Computed properties of Rb4Li2BiSb (Amm2)

Rb4Li2BiSb was built from Rb2AgBi (Cmcm; itself a constructed crystal) by replacing Ag by Li, then replacing 50% of the Bi by Sb in an ordered pattern.

HSE06: hybrid DFT (our DFT code), gave the structure
r2SCAN: meta-GGA DFT (our DFT code), relaxed for itself
SevenNet-0+D3(BJ): machine-learned potential, relaxed for itself
r2SCAN+rVV10: meta-GGA DFT (VASP), at the HSE06 geometry

Computing times, on virtual CPUs of a shared AMD EPYC server
Method | k-points | One run
HSE06 (our DFT code) | 4×4×4 | 1.9 min on 2 CPUs
r2SCAN (our DFT code) | 4×4×4 | 69 s on 1 CPU
r2SCAN+rVV10 (VASP) | 4×4×4 | not given
HSEsol (our DFT code) | 3×3×3 | 1.7 min on 1 CPU
SevenNet-0+D3(BJ) | n/a | under 1 s on 1 CPU
One run is the wall time to compute the 8-atom cell from scratch, at fixed geometry with those k-points, plus any analysis of its bands, orbitals and charges, which differs between methods. Semilocal runs correct the energies, forces and stresses of HSEsol (our DFT code) for a coarse k-mesh, and a single run's time leaves them out.

Spin-orbit coupling is left out of the properties listed below, though the crystal holds Bi and Sb.

Orthorhombic, Amm2 (No. 38), with a = 6.570 Å, b = 11.174 Å, c = 8.853 Å
Rb 4e (1/2, 0.3303, 0.134), 4d (0, 0.1664, 0.360)
Li 4c (0.254, 0, 0.004)
Sb 2b (1/2, 0, 0.246)
Bi 2a (0, 0, 0.758)

Property | Method and value
Band gap (eV) | HSE06 gives 1.04, r2SCAN gives 0.97, r2SCAN+rVV10 gives 0.92
Formation energy (eV/atom) | HSE06 gives −0.500, r2SCAN gives −0.576, SevenNet-0+D3(BJ) gives −0.408
Volume per atom (Å³) | HSE06 gives 40.62, r2SCAN gives 40.56, SevenNet-0+D3(BJ) gives 39.17
Bulk modulus (GPa) | SevenNet-0+D3(BJ) gives 13
Harmonic-mean electron mass (m_e) | r2SCAN gives 0.168, r2SCAN+rVV10 gives 0.163
Shear modulus (GPa) | SevenNet-0+D3(BJ) gives 6

In HSE06 the gap is indirect. BEEF-vdW typically makes a semiconductor's gap 0.9 eV too narrow. BEEF-vdW in the program VASP disagrees on the band gap, giving 0.51 eV. All-electron WC in the program FLEUR disagrees on the band gap, giving 0.52 eV.

At 0 K, HSE06 finds no imaginary vibration at the zone centre, though BEEF-vdW in the program VASP finds it unstable against strain.